Relaxed surfaces of TaPd2 (Immm)

Miller indices refer to the conventional cell with roughly a = 2.9 Å, b = 3.8 Å, c = 8.5 Å. A slab's termination, or an adsorbate's site, needn't be the most stable one. Unless it was free, the lattice is the bulk crystal's, which may come from another functional.

A (001) slab (8 Pd and 4 Ta atoms), relaxed in r2SCAN:
12
Lattice="2.8816 0 0 0 3.8303 0 0 0 30.3589" pbc="T T F"
Pd 0 0 7.486
Ta 1.441 1.915 8.876
Pd 0 0 10.266
Pd 1.441 1.915 11.67
Ta 0 0 13.071
Pd 1.441 1.915 14.459
Pd 0 0 15.9
Ta 1.441 1.915 17.288
Pd 0 0 18.689
Pd 1.441 1.915 20.093
Ta 0 0 21.483
Pd 1.441 1.915 22.873

A (110) slab (14 Pd and 7 Ta atoms), relaxed in r2SCAN:
21
Lattice="4.7932 0 0 -2.3966 4.2237 0 0 0 28.7161" pbc="T T F"
Ta 0.291 0 7.523
Pd 2.635 1.372 7.464
Pd 0.238 2.851 7.464
Ta 3.064 0 9.73
Pd 0.657 1.376 9.744
Pd 3.054 2.847 9.744
Ta 1.304 0 12.085
Pd 3.688 1.394 12.052
Pd 1.291 2.83 12.052
Ta 4.389 0 14.358
Pd 1.993 1.401 14.358
Pd -0.404 2.823 14.358
Ta 2.681 0 16.631
Pd 0.298 1.394 16.664
Pd 2.694 2.83 16.664
Ta 0.922 0 18.987
Pd 3.328 1.376 18.972
Pd 0.931 2.847 18.972
Ta 3.695 0 21.193
Pd 1.35 1.372 21.252
Pd -1.046 2.851 21.252

A (013) slab (14 Pd and 7 Ta atoms), relaxed in r2SCAN:
21
Lattice="2.8816 0 0 1.4408 7.1309 0 0 0 28.5347" pbc="T T F"
Pd 2.881 1.367 7.442
Pd 1.441 3.814 7.403
Ta 2.882 6.133 7.631
Ta 1.44 2.113 9.678
Pd 2.881 4.469 9.719
Pd 1.441 6.871 9.788
Pd 1.441 0.464 12.035
Pd 2.882 2.839 11.959
Ta 1.441 5.207 12.009
Ta 2.882 1.169 14.267
Pd 1.441 3.533 14.262
Pd 2.882 5.936 14.273
Pd 1.441 1.874 16.5
Ta 2.882 4.261 16.525
Pd 1.441 6.629 16.576
Pd 2.882 2.597 18.747
Pd 1.441 5 18.816
Ta 1.441 0.224 18.857
Ta 1.441 3.335 20.904
Pd 2.882 0.971 21.093
Pd 2.882 5.655 21.132

A (015) slab (20 Pd and 10 Ta atoms), relaxed in r2SCAN:
30
Lattice="2.8816 0 0 1.4408 10.4658 0 0 0 29.817" pbc="T T F"
Pd 1.441 9.31 7.519
Ta 2.882 7.042 8.157
Pd 1.441 4.719 8.399
Pd 2.882 2.32 8.918
Ta 1.441 0.03 9.537
Pd 1.441 8.196 10.123
Pd 2.882 5.833 10.527
Ta 1.441 3.523 10.966
Pd 2.882 1.235 11.545
Pd 2.882 9.404 12.134
Ta 1.441 7.047 12.612
Pd 2.882 4.716 13.055
Pd 1.441 2.402 13.62
Ta 2.882 0.105 14.169
Pd 2.882 8.258 14.665
Pd 1.441 5.904 15.152
Ta 2.882 3.59 15.648
Pd 1.441 1.293 16.197
Pd 1.441 9.445 16.762
Ta 2.882 7.114 17.205
Pd 1.441 4.757 17.684
Pd 2.882 2.46 18.272
Ta 1.441 0.172 18.851
Pd 1.441 8.328 19.29
Pd 2.882 5.965 19.694
Ta 1.441 3.665 20.28
Pd 2.882 1.375 20.899
Pd 2.882 9.442 21.419
Ta 1.441 7.119 21.661
Pd 2.882 4.851 22.298
